Relaxed surfaces of BaHfS3 (R-3)

Miller indices refer to the conventional cell with roughly a = 6.9 Å, c = 19.8 Å. A slab's termination, or an adsorbate's site, needn't be the most stable one. Unless it was free, the lattice is the bulk crystal's, which may come from another functional.

A (01-12) slab (6 Ba, 6 Hf and 18 S atoms), relaxed in r2SCAN:
30
Lattice="6.8552 0 0 0 7.7102 0 0 0 29.4475" pbc="T T F"
S 0.386 4.822 7.727
Ba 3.282 5.909 8.456
S 1.808 1.143 8.621
S 5.245 0.907 9.014
Hf 0.076 2.899 9.084
S 4.934 3.916 10.264
Hf 3.419 1.824 10.489
Ba 6.8 6.544 10.675
S 1.564 3.583 10.896
S 2.94 7.157 11.335
S 4.005 2 12.973
Ba 6.811 3.159 13.468
S 5.553 6.039 13.477
Hf 3.432 7.382 13.848
S 2.014 5.41 14.487
S 1.413 0.868 14.961
Hf 6.851 6.606 15.599
S 4.73 0.239 15.97
Ba 3.472 3.119 15.979
S 6.278 4.278 16.474
S 0.488 6.831 18.113
S 1.864 2.695 18.551
Ba 3.483 7.444 18.773
Hf 0.009 4.454 18.959
S 5.349 2.361 19.184
Hf 3.351 3.379 20.364
S 5.037 5.371 20.434
S 1.619 5.135 20.827
Ba 0.145 0.369 20.992
S 3.041 1.456 21.72

A (0001) slab (4 Ba, 4 Hf and 12 S atoms), relaxed in r2SCAN with the first 8 atoms held:
20
Lattice="6.8552 0 0 -3.4276 5.9368 0 0 0 27.4891" pbc="T T F"
S 1.427 2.547 11.968
S -1.935 3.427 11.968
S 0.508 5.899 11.968
Ba 0 0 12.972
Ba 0 3.958 14.517
S 1.935 0.531 15.521
S 5.428 1.411 15.521
S 2.919 3.996 15.521
Ba 0 0 8.382
S 2.962 0.024 8.886
S 5.353 2.553 8.886
S 1.967 3.359 8.886
Hf 0 3.958 10.361
Hf 3.428 1.979 10.474
Hf 3.428 1.979 17.015
Hf 0 0 17.128
S 4.888 0.599 18.603
S 1.502 1.405 18.603
S 3.893 3.934 18.603
Ba 0 3.958 19.107

A (10-11) slab (6 Ba, 6 Hf and 18 S atoms), relaxed in r2SCAN:
30
Lattice="6.8552 0 0 -3.4276 6.9064 0 0 0 32.058" pbc="T T F"
S 3.212 0.621 7.517
Ba -2.657 5.914 8.386
Hf 3.603 1.573 9.6
S 1.914 3.422 9.726
S -1.63 3.514 10.051
S 5.673 0.304 10.33
S 2.081 0.387 11.144
Hf 0.238 2.274 11.203
Ba 3.502 4.997 12.302
S 0.578 4.162 12.833
S -0.439 1.202 13.491
Ba 3.527 0.167 13.949
Hf 0 3.092 15.117
S -1.961 4.784 15.118
S 2.03 1.869 16.006
S 1.397 5.037 16.052
S 5.388 2.122 16.94
Hf 3.428 3.814 16.941
Ba -0.1 6.739 18.109
S 3.867 5.705 18.567
S 2.85 2.744 19.225
Ba -0.075 1.909 19.756
Hf 3.19 4.633 20.855
S 1.347 6.519 20.914
S -2.246 6.603 21.728
S 5.058 3.392 22.007
S 1.513 3.484 22.332
Hf -0.176 5.333 22.458
Ba 6.085 0.993 23.672
S 0.215 6.285 24.541

A (11-20) slab (6 Ba, 6 Hf and 18 S atoms), relaxed in r2SCAN with the first 10 atoms held:
30
Lattice="7.7102 0 0 1.6151 10.1898 0 0 0 25.64" pbc="T T F"
S 5.444 7.25 11.328
S 1.233 1.4 11.393
S 7.222 4.276 12.312
Ba 6.032 1.302 12.82
Hf 1.888 3.435 12.82
Hf 7.437 6.755 12.82
Ba 3.294 8.888 12.82
S 2.103 5.914 13.328
S 8.092 8.79 14.247
S 3.881 2.94 14.312
S 2.071 3.161 8.04
S 6.296 6.546 8.03
S 4.139 9.391 9.028
Ba 6.924 3.609 9.248
Ba 3.19 6.179 9.253
Hf 6.41 8.43 9.479
S 5.37 0.825 9.638
Hf 2.956 1.635 9.619
S 8.583 7.931 10.807
S 3.759 3.585 11.059
S 5.566 6.605 14.581
S 0.743 2.259 14.833
Hf 6.369 8.555 16.021
S 3.955 9.365 16.002
Hf 2.915 1.76 16.161
Ba 6.135 4.011 16.387
Ba 2.401 6.58 16.392
S 5.187 0.799 16.612
S 3.029 3.644 17.61
S 7.254 7.029 17.6
